Relaxed structures from a DFT study of Ti(N(CH3)2)2Cl adsorbed on N/Ti-terminated TiN(100)

They can include metastable forms and reference structures, such as a clean host or a free molecule. Learned potentials proposed many of the starting structures, and made any amorphous part.

A slab (C4ClH12N50Ti49), relaxed in rev-vdW-DF2 with the first 48 atoms held:
116
Lattice="10.7848 0 0 -4.148 9.9552 0 0 0 25" pbc="T T F"
N 0.01 0 6
Ti 2.084 0.415 6
N 4.158 0.83 6
Ti 6.232 1.244 6
N 8.306 1.659 6
Ti -0.405 2.074 6
N 1.669 2.489 6
Ti 3.743 2.904 6
N 5.817 3.318 6
Ti 7.891 3.733 6
N -0.82 4.148 6
Ti 1.254 4.563 6
N 3.328 4.978 6
Ti 5.402 5.392 6
N 7.476 5.807 6
Ti -1.234 6.222 6
N 0.84 6.637 6
Ti 2.914 7.052 6
N 4.988 7.466 6
Ti 7.062 7.881 6
N -1.649 8.296 6
Ti 0.425 8.711 6
N 2.499 9.126 6
Ti 4.573 9.54 6
Ti 0.01 0 8.115
N 2.084 0.415 8.115
Ti 4.158 0.83 8.115
N 6.232 1.244 8.115
Ti 8.306 1.659 8.115
N -0.405 2.074 8.115
Ti 1.669 2.489 8.115
N 3.743 2.904 8.115
Ti 5.817 3.318 8.115
N 7.891 3.733 8.115
Ti -0.82 4.148 8.115
N 1.254 4.563 8.115
Ti 3.328 4.978 8.115
N 5.402 5.392 8.115
Ti 7.476 5.807 8.115
N -1.234 6.222 8.115
Ti 0.84 6.637 8.115
N 2.914 7.052 8.115
Ti 4.988 7.466 8.115
N 7.062 7.881 8.115
Ti -1.649 8.296 8.115
N 0.425 8.711 8.115
Ti 2.499 9.126 8.115
N 4.573 9.54 8.115
Ti 2.086 0.384 10.225
N 4.159 0.828 10.235
Ti 6.234 1.243 10.21
N 8.306 1.658 10.234
Ti -0.405 2.075 10.214
N 1.671 2.486 10.235
Ti 3.741 2.909 10.208
N 5.817 3.318 10.238
Ti 7.89 3.753 10.222
N -0.821 4.157 10.246
Ti 1.243 4.589 10.215
N 3.334 4.979 10.239
Ti 5.428 5.4 10.23
Ti 2.893 7.043 10.224
N 4.99 7.466 10.239
Ti 7.094 7.862 10.246
N -1.648 8.296 10.241
Ti 0.407 8.685 10.235
N 2.497 9.124 10.239
Ti 4.582 9.536 10.209
N -4.137 9.949 10.235
N 7.479 5.806 10.255
N 0.832 6.636 10.259
Ti -1.246 6.244 10.362
Ti 10.774 0.015 12.225
Ti 4.177 0.85 12.224
Ti 8.293 1.646 12.22
Ti 1.687 2.489 12.22
Ti 5.808 3.299 12.224
Ti -0.798 4.066 12.234
Ti 3.34 4.964 12.226
Ti 4.973 7.474 12.223
Ti 2.506 9.139 12.225
N 2.08 0.459 12.35
Ti 0.915 6.632 12.323
N 6.235 1.242 12.388
N -0.406 2.071 12.387
N 3.746 2.903 12.381
N 7.892 3.711 12.362
N 1.26 4.546 12.354
N 5.38 5.381 12.379
Ti 7.418 5.763 12.367
N 2.93 7.054 12.374
N 7.033 7.894 12.369
Ti -1.655 8.387 12.355
N 0.445 8.73 12.356
N 4.571 9.539 12.383
N -1.241 6.23 12.457
Ti -1.43 6.567 14.375
N -1.649 8.572 14.626
N 7.57 5.681 14.69
H 7.018 8.559 14.753
H 0.415 9.028 14.84
H 1.136 0.217 14.919
H 3.461 0.495 14.867
H 5.881 6.927 14.931
H 7.687 3.553 14.953
H -1.544 4.368 14.981
Cl 0.799 6.297 15.073
C -2.907 9.094 15.17
C -0.561 9.387 15.178
C 8.168 4.49 15.294
H 5.582 5.212 15.267
C 6.327 6.024 15.371
H -2.939 9.017 16.275
H -0.578 9.379 16.286
H 8.151 4.532 16.399
H 6.487 6.208 16.452

A slab (C4ClH12N50Ti49, net moment 0.9 μB), relaxed in rev-vdW-DF2 with the first 48 atoms held:
116
Lattice="10.7848 0 0 -4.148 9.9552 0 0 0 25" pbc="T T F"
N 0.01 0 6
Ti 2.084 0.415 6
N 4.158 0.83 6
Ti 6.232 1.244 6
N 8.306 1.659 6
Ti -0.405 2.074 6
N 1.669 2.489 6
Ti 3.743 2.904 6
N 5.817 3.318 6
Ti 7.891 3.733 6
N -0.82 4.148 6
Ti 1.254 4.563 6
N 3.328 4.978 6
Ti 5.402 5.392 6
N 7.476 5.807 6
Ti -1.234 6.222 6
N 0.84 6.637 6
Ti 2.914 7.052 6
N 4.988 7.466 6
Ti 7.062 7.881 6
N -1.649 8.296 6
Ti 0.425 8.711 6
N 2.499 9.126 6
Ti 4.573 9.54 6
Ti 0.01 0 8.115
N 2.084 0.415 8.115
Ti 4.158 0.83 8.115
N 6.232 1.244 8.115
Ti 8.306 1.659 8.115
N -0.405 2.074 8.115
Ti 1.669 2.489 8.115
N 3.743 2.904 8.115
Ti 5.817 3.318 8.115
N 7.891 3.733 8.115
Ti -0.82 4.148 8.115
N 1.254 4.563 8.115
Ti 3.328 4.978 8.115
N 5.402 5.392 8.115
Ti 7.476 5.807 8.115
N -1.234 6.222 8.115
Ti 0.84 6.637 8.115
N 2.914 7.052 8.115
Ti 4.988 7.466 8.115
N 7.062 7.881 8.115
Ti -1.649 8.296 8.115
N 0.425 8.711 8.115
Ti 2.499 9.126 8.115
N 4.573 9.54 8.115
Ti 2.086 0.393 10.222
N 4.159 0.83 10.237
Ti 6.232 1.234 10.207
N 8.304 1.657 10.232
Ti -0.402 2.071 10.21
N 1.671 2.491 10.235
Ti 3.741 2.905 10.212
N 5.815 3.32 10.239
Ti 7.891 3.756 10.218
N -0.818 4.154 10.238
Ti 1.25 4.571 10.213
N 3.331 4.98 10.241
Ti 5.416 5.425 10.238
Ti -1.264 6.242 10.239
N 0.839 6.639 10.244
Ti 2.942 7.061 10.233
Ti 0.399 8.703 10.231
N 2.494 9.122 10.24
Ti 4.587 9.507 10.218
N -4.137 9.948 10.245
N 7.475 5.81 10.251
N 4.993 7.467 10.252
Ti 7.064 7.865 10.339
N -1.654 8.294 10.253
Ti -0.005 0.095 12.244
Ti 4.161 0.847 12.229
Ti 8.289 1.661 12.215
Ti 1.684 2.505 12.222
Ti 5.803 3.294 12.224
Ti -0.799 4.132 12.226
Ti 3.328 4.966 12.232
Ti 0.85 6.626 12.232
Ti 2.482 9.138 12.228
N 7.9 3.678 12.333
Ti 7.497 5.695 12.34
N 4.565 9.558 12.349
N 2.085 0.44 12.353
N 6.231 1.244 12.38
N -0.403 2.08 12.389
N 3.742 2.905 12.386
N 1.258 4.564 12.382
N 5.391 5.365 12.361
N -1.215 6.204 12.358
N 2.896 7.052 12.389
Ti 4.92 7.478 12.377
N 7.063 7.88 12.421
Ti -1.59 8.335 12.376
N 0.439 8.721 12.389
Ti 7.128 7.558 14.314
N 5.072 7.583 14.662
N -1.769 8.368 14.665
H -0.681 6.554 14.848
H 1.578 0.366 14.922
H 4.762 5.491 14.852
H 5.065 9.695 14.916
Cl 7.568 5.356 14.993
H 3.348 0.268 15.108
H 0.277 8.044 15.144
H 3.468 8.928 15.111
H 3.308 6.503 15.153
C 4.406 6.431 15.292
C -0.71 7.559 15.288
C 4.558 8.799 15.301
C -1.756 9.688 15.303
H 4.603 6.395 16.381
H -0.872 7.45 16.378
H 4.689 8.759 16.4
H -1.856 9.601 16.403

A slab (C4ClH12N50Ti49), relaxed in rev-vdW-DF2 with the first 48 atoms held:
116
Lattice="10.7848 0 0 -4.148 9.9552 0 0 0 25" pbc="T T F"
N 0.01 0 6
Ti 2.084 0.415 6
N 4.158 0.83 6
Ti 6.232 1.244 6
N 8.306 1.659 6
Ti -0.405 2.074 6
N 1.669 2.489 6
Ti 3.743 2.904 6
N 5.817 3.318 6
Ti 7.891 3.733 6
N -0.82 4.148 6
Ti 1.254 4.563 6
N 3.328 4.978 6
Ti 5.402 5.392 6
N 7.476 5.807 6
Ti -1.234 6.222 6
N 0.84 6.637 6
Ti 2.914 7.052 6
N 4.988 7.466 6
Ti 7.062 7.881 6
N -1.649 8.296 6
Ti 0.425 8.711 6
N 2.499 9.126 6
Ti 4.573 9.54 6
Ti 0.01 0 8.115
N 2.084 0.415 8.115
Ti 4.158 0.83 8.115
N 6.232 1.244 8.115
Ti 8.306 1.659 8.115
N -0.405 2.074 8.115
Ti 1.669 2.489 8.115
N 3.743 2.904 8.115
Ti 5.817 3.318 8.115
N 7.891 3.733 8.115
Ti -0.82 4.148 8.115
N 1.254 4.563 8.115
Ti 3.328 4.978 8.115
N 5.402 5.392 8.115
Ti 7.476 5.807 8.115
N -1.234 6.222 8.115
Ti 0.84 6.637 8.115
N 2.914 7.052 8.115
Ti 4.988 7.466 8.115
N 7.062 7.881 8.115
Ti -1.649 8.296 8.115
N 0.425 8.711 8.115
Ti 2.499 9.126 8.115
N 4.573 9.54 8.115
Ti 2.111 0.417 10.222
Ti 6.214 1.213 10.236
N 8.302 1.657 10.238
Ti -0.401 2.075 10.212
N 1.669 2.487 10.236
Ti 3.741 2.877 10.22
N 5.817 3.314 10.239
Ti 7.893 3.735 10.212
N -0.821 4.145 10.234
Ti 1.25 4.56 10.212
N 3.328 4.977 10.238
Ti 5.403 5.399 10.21
N 7.474 5.805 10.235
Ti -1.234 6.222 10.218
Ti 2.903 7.082 10.226
N 4.986 7.467 10.234
Ti 7.062 7.877 10.213
N 2.497 9.126 10.244
Ti 4.541 9.528 10.227
N -4.142 9.954 10.241
N 4.159 0.826 10.257
N 0.84 6.643 10.259
N -1.643 8.299 10.258
Ti 0.444 8.73 10.374
Ti 0.001 0.01 12.225
Ti 8.311 1.676 12.225
Ti 1.65 2.492 12.227
Ti 5.826 3.33 12.224
Ti -0.832 4.135 12.224
Ti 3.34 4.97 12.219
Ti 7.47 5.79 12.226
Ti 5.003 7.45 12.226
Ti 4.126 0.898 12.335
N 3.736 2.93 12.347
Ti 0.844 6.56 12.266
Ti -1.724 8.275 12.257
N 2.06 0.413 12.357
N 6.239 1.262 12.369
N -0.41 2.072 12.381
N 7.888 3.731 12.389
N 1.251 4.557 12.389
N 5.401 5.388 12.382
N -1.244 6.21 12.371
N 2.924 7.028 12.356
N 7.06 7.875 12.386
Ti 2.573 9.127 12.36
N 4.603 9.543 12.362
N 0.426 8.706 12.484
Ti 0.623 8.797 14.453
N 2.651 9.097 14.612
H -1.144 5.861 14.702
H 6.743 1.255 14.813
H 3.023 7.019 14.874
H 4.486 8.056 14.898
H 8.375 0.516 14.976
Cl 3.919 0.954 14.96
C 7.294 0.393 15.204
C 3.415 7.991 15.199
N -0.017 7.391 15.578
C -0.758 6.152 15.686
H -0.118 5.335 16.076
H 7.197 0.385 16.308
H 3.402 8.035 16.305
H -1.612 6.261 16.384
H 0.988 8.812 16.818
C 0.443 7.848 16.89
H 1.135 7.121 17.357
H -0.407 8.018 17.578

A slab (C4ClH12N50Ti49, net moment 0.5 μB), relaxed in rev-vdW-DF2 with the first 48 atoms held:
116
Lattice="10.7848 0 0 -4.148 9.9552 0 0 0 25" pbc="T T F"
N 0.01 0 6
Ti 2.084 0.415 6
N 4.158 0.83 6
Ti 6.232 1.244 6
N 8.306 1.659 6
Ti -0.405 2.074 6
N 1.669 2.489 6
Ti 3.743 2.904 6
N 5.817 3.318 6
Ti 7.891 3.733 6
N -0.82 4.148 6
Ti 1.254 4.563 6
N 3.328 4.978 6
Ti 5.402 5.392 6
N 7.476 5.807 6
Ti -1.234 6.222 6
N 0.84 6.637 6
Ti 2.914 7.052 6
N 4.988 7.466 6
Ti 7.062 7.881 6
N -1.649 8.296 6
Ti 0.425 8.711 6
N 2.499 9.126 6
Ti 4.573 9.54 6
Ti 0.01 0 8.115
N 2.084 0.415 8.115
Ti 4.158 0.83 8.115
N 6.232 1.244 8.115
Ti 8.306 1.659 8.115
N -0.405 2.074 8.115
Ti 1.669 2.489 8.115
N 3.743 2.904 8.115
Ti 5.817 3.318 8.115
N 7.891 3.733 8.115
Ti -0.82 4.148 8.115
N 1.254 4.563 8.115
Ti 3.328 4.978 8.115
N 5.402 5.392 8.115
Ti 7.476 5.807 8.115
N -1.234 6.222 8.115
Ti 0.84 6.637 8.115
N 2.914 7.052 8.115
Ti 4.988 7.466 8.115
N 7.062 7.881 8.115
Ti -1.649 8.296 8.115
N 0.425 8.711 8.115
Ti 2.499 9.126 8.115
N 4.573 9.54 8.115
N 0.01 -0.001 10.241
Ti 2.077 0.414 10.213
N 4.161 0.829 10.235
Ti 6.26 1.252 10.224
N 8.307 1.663 10.25
Ti -0.436 2.083 10.236
N 1.667 2.485 10.238
Ti 3.749 2.905 10.216
N 5.826 3.319 10.246
N -0.822 4.148 10.248
Ti 1.249 4.56 10.207
N 3.333 4.98 10.234
Ti 5.428 5.391 10.218
Ti -1.253 6.209 10.23
N 0.839 6.639 10.238
Ti 2.919 7.053 10.211
N 4.989 7.471 10.241
Ti 7.066 7.861 10.227
N -1.649 8.295 10.241
Ti 0.424 8.712 10.211
N 2.501 9.126 10.238
Ti 4.573 9.568 10.23
Ti 7.909 3.73 10.332
N 7.479 5.801 10.258
Ti 4.155 0.816 12.221
Ti 1.69 2.476 12.225
Ti 5.749 3.308 12.234
Ti 3.329 4.991 12.219
Ti 0.848 6.659 12.227
Ti 4.976 7.471 12.227
Ti -1.639 8.298 12.234
Ti 2.489 9.115 12.227
Ti -4.125 9.951 12.232
Ti -0.731 4.175 12.283
N 5.383 5.39 12.341
Ti 7.454 5.86 12.336
N 2.087 0.414 12.381
N 6.215 1.239 12.355
Ti 8.302 1.602 12.374
N -0.376 2.065 12.375
N 3.743 2.903 12.389
N 1.275 4.57 12.364
N -1.214 6.242 12.378
N 2.914 7.052 12.381
N 7.058 7.895 12.371
N 0.426 8.713 12.384
N 4.571 9.521 12.376
N 7.905 3.73 12.476
Ti 8.444 3.729 14.459
N 8.248 1.674 14.631
H 1.032 4.559 14.716
H -0.475 1.249 14.836
H 6.151 1.9 14.92
Cl 7.16 5.67 14.947
H 6.728 0.226 15.05
H 5.076 9.787 15.055
C 9.345 0.917 15.245
C 6.993 1.283 15.273
N -0.817 4.059 15.561
C 0.558 4.464 15.701
H 0.642 5.439 16.226
H 9.371 1.058 16.343
H 1.138 3.728 16.298
H 7.06 1.377 16.376
H 8.259 3.591 16.752
C -1.464 3.913 16.861
H -1.494 4.867 17.421
H -0.968 3.145 17.486

A slab (C4ClH12N50Ti49), relaxed in rev-vdW-DF2 with the first 48 atoms held:
116
Lattice="10.7848 0 0 -4.148 9.9552 0 0 0 25" pbc="T T F"
N 0.01 0 6
Ti 2.084 0.415 6
N 4.158 0.83 6
Ti 6.232 1.244 6
N 8.306 1.659 6
Ti -0.405 2.074 6
N 1.669 2.489 6
Ti 3.743 2.904 6
N 5.817 3.318 6
Ti 7.891 3.733 6
N -0.82 4.148 6
Ti 1.254 4.563 6
N 3.328 4.978 6
Ti 5.402 5.392 6
N 7.476 5.807 6
Ti -1.234 6.222 6
N 0.84 6.637 6
Ti 2.914 7.052 6
N 4.988 7.466 6
Ti 7.062 7.881 6
N -1.649 8.296 6
Ti 0.425 8.711 6
N 2.499 9.126 6
Ti 4.573 9.54 6
Ti 0.01 0 8.115
N 2.084 0.415 8.115
Ti 4.158 0.83 8.115
N 6.232 1.244 8.115
Ti 8.306 1.659 8.115
N -0.405 2.074 8.115
Ti 1.669 2.489 8.115
N 3.743 2.904 8.115
Ti 5.817 3.318 8.115
N 7.891 3.733 8.115
Ti -0.82 4.148 8.115
N 1.254 4.563 8.115
Ti 3.328 4.978 8.115
N 5.402 5.392 8.115
Ti 7.476 5.807 8.115
N -1.234 6.222 8.115
Ti 0.84 6.637 8.115
N 2.914 7.052 8.115
Ti 4.988 7.466 8.115
N 7.062 7.881 8.115
Ti -1.649 8.296 8.115
N 0.425 8.711 8.115
Ti 2.499 9.126 8.115
N 4.573 9.54 8.115
Ti 2.084 0.422 10.209
N 4.157 0.828 10.237
Ti 6.229 1.257 10.22
N 8.304 1.668 10.246
Ti -0.416 2.107 10.219
N 1.671 2.491 10.238
Ti 3.759 2.906 10.223
Ti 1.222 4.551 10.23
N 3.328 4.976 10.241
Ti 5.436 5.381 10.236
N 7.477 5.807 10.241
Ti -1.254 6.189 10.245
N 0.837 6.636 10.239
Ti 2.923 7.05 10.208
N 4.989 7.462 10.234
Ti 7.063 7.849 10.225
N -1.648 8.293 10.236
Ti 0.428 8.712 10.21
N 2.498 9.124 10.236
Ti 4.57 9.539 10.214
N -4.137 9.953 10.235
N 5.824 3.32 10.261
N -0.823 4.147 10.253
Ti 7.897 3.76 10.362
Ti 4.156 0.814 12.229
Ti 8.313 1.574 12.233
Ti 1.69 2.476 12.223
Ti 3.316 4.986 12.223
Ti 0.847 6.65 12.223
Ti 4.963 7.482 12.225
Ti -1.632 8.316 12.223
Ti 2.485 9.116 12.226
Ti -4.124 9.951 12.215
Ti 5.748 3.279 12.324
N 7.053 7.925 12.35
N 2.086 0.413 12.382
N 6.231 1.224 12.358
N -0.4 2.054 12.356
N 3.728 2.896 12.376
Ti -0.752 4.134 12.369
N 1.28 4.564 12.378
N 5.377 5.4 12.352
Ti 7.451 5.894 12.356
N -1.211 6.248 12.371
N 2.91 7.05 12.383
N 0.426 8.708 12.385
N 4.571 9.538 12.389
N 7.891 3.741 12.457
Ti 7.935 4.123 14.375
N 7.375 6.062 14.626
N -0.859 3.983 14.685
H 5.29 5.71 14.834
H -1.441 6.842 14.761
H -0.179 1.962 14.941
H 0.238 5.768 14.944
H 5.778 7.443 14.862
H -2.745 8.057 14.917
H 8.861 2.14 14.963
Cl 5.969 3.036 15.071
C 6.059 6.41 15.174
C -2.441 7.018 15.173
C -0.973 2.652 15.282
H 1.155 4.287 15.277
C 0.16 4.762 15.378
H 6.075 6.408 16.281
H -2.389 6.961 16.278
H -0.979 2.691 16.388
H -0.064 4.865 16.459
